Relaxed point defects in GeMgGa3N5 (Cmc21)

Each is one defect in a periodic cell, named by the atoms that it adds and removes. Nearby atoms may have rearranged, and its site needn't be the most stable one. Unless it was free, the lattice is the bulk crystal's, which may come from another functional.

B in place of one Ge atom (BGa36Ge11Mg12N60, charge -1), loosely relaxed in r2SCAN:
120
Lattice="9.5092 0 0 0 0 -10.4013 4.7546 13.9805 0" pbc="T T T"
Ga 3.158 7.49 -10.398
Ga 6.346 7.49 -10.398
Ga 9.508 7.474 -10.398
Ga 4.754 10.21 -10.37
Ga 7.963 10.267 -10.373
Ga 11.055 10.266 -10.372
Ge 6.411 13.069 -10.389
B 9.512 13.135 -10.353
Ge 12.607 13.068 -10.389
N 9.51 13.226 -8.771
N 4.754 10.169 -8.45
N 7.929 10.169 -8.451
N 6.337 13.208 -8.521
N 12.681 13.208 -8.52
N 1.583 4.657 -8.441
N 4.751 4.662 -8.44
N 7.918 4.658 -8.441
N 3.166 7.428 -8.444
N 6.338 7.429 -8.444
N 9.507 7.42 -8.442
N 11.089 10.168 -8.449
N 3.161 1.866 -8.339
N 6.345 1.866 -8.339
N 9.507 1.862 -8.316
Ge 4.753 0.867 -7.885
Mg 4.754 12.089 -7.855
Mg 7.972 12.115 -7.945
Mg 11.047 12.114 -7.944
Ge 1.589 0.919 -7.784
Ge 7.918 0.919 -7.784
Ga 3.169 3.784 -7.752
Ga 6.333 3.784 -7.752
Ga 4.752 6.521 -7.801
Ga 7.92 6.516 -7.8
Ga 11.093 6.516 -7.8
Ga 3.164 9.289 -7.823
Ga 6.345 9.29 -7.823
Ga 9.508 9.28 -7.818
Ga 9.505 3.795 -7.75
N 4.752 0.75 -6.003
N 1.587 0.783 -5.916
N 7.918 0.783 -5.916
N 6.339 9.319 -5.857
N 9.508 9.315 -5.853
N 12.678 9.319 -5.857
N 3.171 3.799 -5.83
N 6.335 3.799 -5.83
N 9.507 3.814 -5.833
N 4.755 6.556 -5.842
N 7.923 6.553 -5.841
N 11.096 6.552 -5.842
N 7.926 12.12 -5.785
N 11.09 12.12 -5.784
N 4.754 12.126 -5.735
Mg 3.195 1.872 -5.238
Mg 6.311 1.871 -5.237
Mg 9.508 1.893 -5.239
Ga 4.753 4.703 -5.202
Ga 7.919 4.699 -5.201
Ga 11.097 4.699 -5.202
Ga 3.17 7.469 -5.196
Ga 6.341 7.469 -5.195
Ga 9.511 7.464 -5.196
Ga 4.755 10.187 -5.169
Ga 7.925 10.197 -5.174
Ga 11.093 10.197 -5.173
Ge 6.35 13.055 -5.194
Ge 9.508 13.054 -5.218
Ge 12.665 13.055 -5.194
N 9.509 13.173 -3.365
N 4.755 10.168 -3.252
N 7.927 10.188 -3.251
N 11.092 10.188 -3.25
N 6.355 13.179 -3.323
N 12.663 13.18 -3.323
N 1.588 4.647 -3.239
N 7.916 4.648 -3.239
N 4.752 4.658 -3.239
N 3.165 7.427 -3.24
N 6.339 7.428 -3.24
N 9.506 7.42 -3.243
N 3.194 1.828 -3.105
N 6.313 1.828 -3.105
N 9.509 1.848 -3.134
Ge 1.589 0.903 -2.585
Ge 7.92 0.904 -2.584
Ga 4.752 6.519 -2.593
Ga 7.92 6.512 -2.594
Ga 11.093 6.511 -2.595
Ga 3.164 9.29 -2.614
Ga 6.346 9.292 -2.613
Ga 9.509 9.283 -2.618
Mg 4.755 12.082 -2.628
Mg 7.963 12.093 -2.562
Mg 11.056 12.093 -2.562
Ge 4.754 0.827 -2.5
Ga 3.176 3.773 -2.546
Ga 6.33 3.773 -2.546
Ga 9.507 3.785 -2.548
N 1.578 0.789 -0.729
N 7.929 0.788 -0.729
N 9.509 9.318 -0.661
N 6.358 9.355 -0.652
N 12.658 9.355 -0.652
N 4.754 0.57 -0.641
N 3.176 3.785 -0.627
N 6.328 3.784 -0.627
N 9.506 3.809 -0.632
N 4.752 6.571 -0.638
N 7.92 6.553 -0.64
N 11.094 6.552 -0.641
N 4.755 12.14 -0.521
N 8.09 12.225 -0.456
N 10.927 12.227 -0.454
Mg 3.204 1.832 -0.047
Mg 6.303 1.831 -0.047
Mg 9.508 1.886 -0.027
Ga 4.753 4.705 -0.001
Ga 7.915 4.695 -0.001
Ga 11.098 4.695 -0.001

B in place of one Ge atom (BGa36Ge11Mg12N60, charge +1), loosely relaxed in r2SCAN:
120
Lattice="9.5092 0 0 0 0 -10.4013 4.7546 13.9805 0" pbc="T T T"
Ga 4.735 4.706 -10.396
Ga 7.906 4.699 -10.397
Ga 6.312 7.418 -10.386
Ga 9.532 7.407 -10.389
Ga 3.161 7.493 -10.393
Ga 4.76 10.218 -10.351
Ge 12.676 13.079 -10.354
Ge 6.394 13.211 -10.377
Ga 7.942 9.845 -10.277
Ga 11.08 10.249 -10.34
B 9.738 13.035 -10.231
N 9.615 13.194 -8.713
N 7.934 10.169 -8.451
N 6.398 13.213 -8.526
N 12.745 13.205 -8.5
N 1.588 4.655 -8.446
N 4.754 4.66 -8.442
N 7.917 4.655 -8.443
N 3.171 7.429 -8.444
N 6.339 7.43 -8.438
N 9.507 7.42 -8.439
N 4.764 10.177 -8.44
N 11.1 10.161 -8.433
N 3.184 1.854 -8.341
N 6.351 1.852 -8.339
N 9.516 1.861 -8.309
Ge 4.773 0.865 -7.861
Mg 8.02 12.112 -7.915
Mg 11.14 12.087 -7.884
Ge 1.602 0.933 -7.771
Ge 7.937 0.915 -7.761
Ga 4.748 6.515 -7.791
Ga 7.921 6.51 -7.79
Ga 11.102 6.511 -7.793
Ga 3.178 9.278 -7.806
Ga 6.324 9.276 -7.786
Ga 9.544 9.266 -7.782
Mg 4.811 12.088 -7.83
Ga 3.174 3.792 -7.747
Ga 6.334 3.791 -7.744
Ga 9.509 3.804 -7.745
N 4.754 0.747 -5.994
N 1.584 0.784 -5.913
N 7.913 0.782 -5.898
N 3.168 3.804 -5.834
N 6.333 3.793 -5.828
N 9.505 3.819 -5.834
N 4.759 6.555 -5.84
N 7.924 6.552 -5.839
N 11.1 6.555 -5.841
N 3.178 9.318 -5.848
N 6.351 9.322 -5.838
N 9.513 9.319 -5.833
N 7.936 12.113 -5.781
N 11.125 12.106 -5.774
N 4.773 12.127 -5.719
Mg 3.187 1.882 -5.258
Ge 9.538 13.033 -5.254
Mg 6.31 1.875 -5.227
Mg 9.5 1.904 -5.241
Ga 4.751 4.702 -5.206
Ga 7.916 4.698 -5.203
Ga 11.094 4.701 -5.205
Ga 3.174 7.466 -5.193
Ga 6.344 7.459 -5.192
Ga 9.513 7.453 -5.193
Ga 4.758 10.186 -5.158
Ga 7.932 10.197 -5.15
Ga 11.109 10.191 -5.154
Ge 6.363 13.059 -5.189
Ge 12.686 13.052 -5.177
N 9.546 13.153 -3.415
N 6.367 13.197 -3.315
N 12.675 13.176 -3.304
N 7.901 4.647 -3.24
N 11.087 4.649 -3.243
N 4.743 4.659 -3.245
N 3.165 7.431 -3.238
N 6.338 7.425 -3.239
N 9.503 7.417 -3.239
N 4.757 10.169 -3.241
N 7.926 10.197 -3.213
N 11.093 10.187 -3.231
N 3.163 1.834 -3.121
N 6.272 1.815 -3.056
N 9.467 1.857 -3.138
Ge 4.697 0.81 -2.625
Ge 1.545 0.93 -2.603
Ge 7.902 0.896 -2.578
Ga 3.165 3.789 -2.556
Ga 9.494 3.798 -2.553
Ga 4.747 6.518 -2.603
Ga 7.917 6.509 -2.599
Ga 11.096 6.511 -2.603
Ga 3.169 9.286 -2.608
Ga 6.338 9.277 -2.629
Ga 9.516 9.272 -2.629
Mg 4.777 12.081 -2.635
Mg 7.992 12.125 -2.634
Ga 6.314 3.789 -2.548
Mg 11.075 12.089 -2.55
N 4.408 0.292 -0.718
N 7.859 0.788 -0.714
N 1.489 0.882 -0.743
N 6.326 9.312 -0.659
N 9.54 9.296 -0.662
N 8.39 12.909 -0.657
N 3.174 3.786 -0.639
N 6.309 3.788 -0.63
N 9.493 3.834 -0.639
N 11.11 6.546 -0.648
N 4.733 6.557 -0.646
N 7.913 6.553 -0.64
N 12.671 9.369 -0.642
N 4.825 12.161 -0.521
N 10.997 12.234 -0.408
Mg 3.101 1.885 -0.022
Mg 6.335 1.893 -0.001
Mg 9.436 1.938 -0.012
Ga 11.095 4.694 -0.002

B in place of one Ge atom (BGa36Ge11Mg12N60, atomic moments summing to 0.6 μB), loosely relaxed in r2SCAN:
120
Lattice="9.5092 0 0 0 0 -10.4013 4.7546 13.9805 0" pbc="T T T"
Ga 4.729 4.69 -10.397
Ga 7.901 4.681 -10.399
Ga 6.305 7.426 -10.384
Ga 9.494 7.448 -10.385
Ga 3.144 7.481 -10.392
Ga 4.722 10.212 -10.361
Ge 12.684 13.07 -10.361
Ga 7.862 10.035 -10.319
Ga 11.053 10.253 -10.342
B 9.785 13.06 -10.237
N 9.634 13.202 -8.713
N 6.407 13.197 -8.528
N 12.749 13.208 -8.5
N 1.584 4.654 -8.441
N 4.751 4.657 -8.441
N 7.918 4.653 -8.441
N 3.161 7.421 -8.44
N 6.331 7.422 -8.433
N 9.498 7.42 -8.434
N 4.746 10.165 -8.441
N 7.92 10.167 -8.441
N 11.087 10.158 -8.431
N 3.186 1.852 -8.343
N 6.357 1.856 -8.342
N 9.523 1.859 -8.312
Ge 4.78 0.868 -7.863
Mg 8.029 12.113 -7.916
Mg 11.149 12.089 -7.887
Ge 1.606 0.91 -7.79
Ge 7.942 0.915 -7.771
Ga 3.17 3.783 -7.751
Ga 6.334 3.785 -7.752
Ga 4.742 6.511 -7.79
Ga 7.914 6.508 -7.789
Ga 11.089 6.51 -7.791
Ga 3.163 9.274 -7.807
Ga 6.319 9.277 -7.797
Ga 9.519 9.27 -7.794
Mg 4.819 12.086 -7.847
Ga 9.508 3.793 -7.747
N 4.761 0.752 -5.995
N 1.593 0.777 -5.922
N 7.925 0.782 -5.905
N 3.165 3.799 -5.832
N 6.332 3.799 -5.833
N 9.503 3.812 -5.832
N 4.749 6.554 -5.836
N 7.918 6.552 -5.835
N 11.089 6.553 -5.836
N 6.344 9.321 -5.84
N 9.502 9.321 -5.833
N 12.676 9.316 -5.845
N 7.948 12.115 -5.778
N 11.128 12.11 -5.772
N 4.777 12.124 -5.726
Mg 3.189 1.874 -5.253
Mg 6.327 1.877 -5.244
Mg 9.516 1.893 -5.239
Ga 4.749 4.699 -5.204
Ga 7.916 4.697 -5.201
Ga 11.091 4.698 -5.201
Ga 3.164 7.465 -5.189
Ga 6.336 7.462 -5.191
Ga 9.504 7.461 -5.188
Ga 4.751 10.187 -5.16
Ga 11.098 10.194 -5.154
Ge 9.543 13.041 -5.244
Ge 6.37 13.054 -5.189
Ge 12.693 13.054 -5.181
Ga 7.924 10.204 -5.144
N 9.558 13.176 -3.407
N 6.374 13.185 -3.319
N 12.684 13.179 -3.312
N 7.909 4.65 -3.238
N 4.744 4.655 -3.242
N 11.086 4.65 -3.239
N 3.156 7.427 -3.235
N 6.332 7.422 -3.238
N 9.496 7.426 -3.232
N 4.742 10.165 -3.245
N 7.911 10.215 -3.208
N 11.079 10.195 -3.228
N 3.18 1.832 -3.116
N 6.316 1.836 -3.103
N 9.497 1.852 -3.135
Ge 4.75 0.848 -2.626
Ge 1.568 0.906 -2.579
Ge 7.924 0.9 -2.581
Ga 4.741 6.515 -2.597
Ga 7.912 6.509 -2.591
Ga 11.085 6.512 -2.592
Ga 6.325 9.28 -2.62
Ga 9.498 9.286 -2.615
Ga 12.662 9.286 -2.606
Mg 4.778 12.078 -2.621
Mg 8.007 12.148 -2.577
Ga 3.164 3.783 -2.549
Ga 6.323 3.786 -2.548
Ga 9.498 3.788 -2.547
Mg 11.082 12.101 -2.54
N 4.61 0.464 -0.719
N 1.51 0.795 -0.73
N 7.87 0.787 -0.722
N 6.281 9.281 -0.658
N 8.511 13.049 -0.673
N 3.157 3.776 -0.632
N 6.304 3.766 -0.628
N 9.491 3.808 -0.632
N 4.721 6.543 -0.641
N 7.9 6.543 -0.634
N 11.077 6.552 -0.638
N 9.483 9.333 -0.649
N 12.633 9.346 -0.643
N 4.744 12.128 -0.523
N 11.007 12.237 -0.399
Mg 3.115 1.849 -0.035
Mg 6.281 1.833 -0.028
Mg 9.462 1.891 -0.02
Ga 11.082 4.692 0.001
Ge 6.476 13.061 -0.002
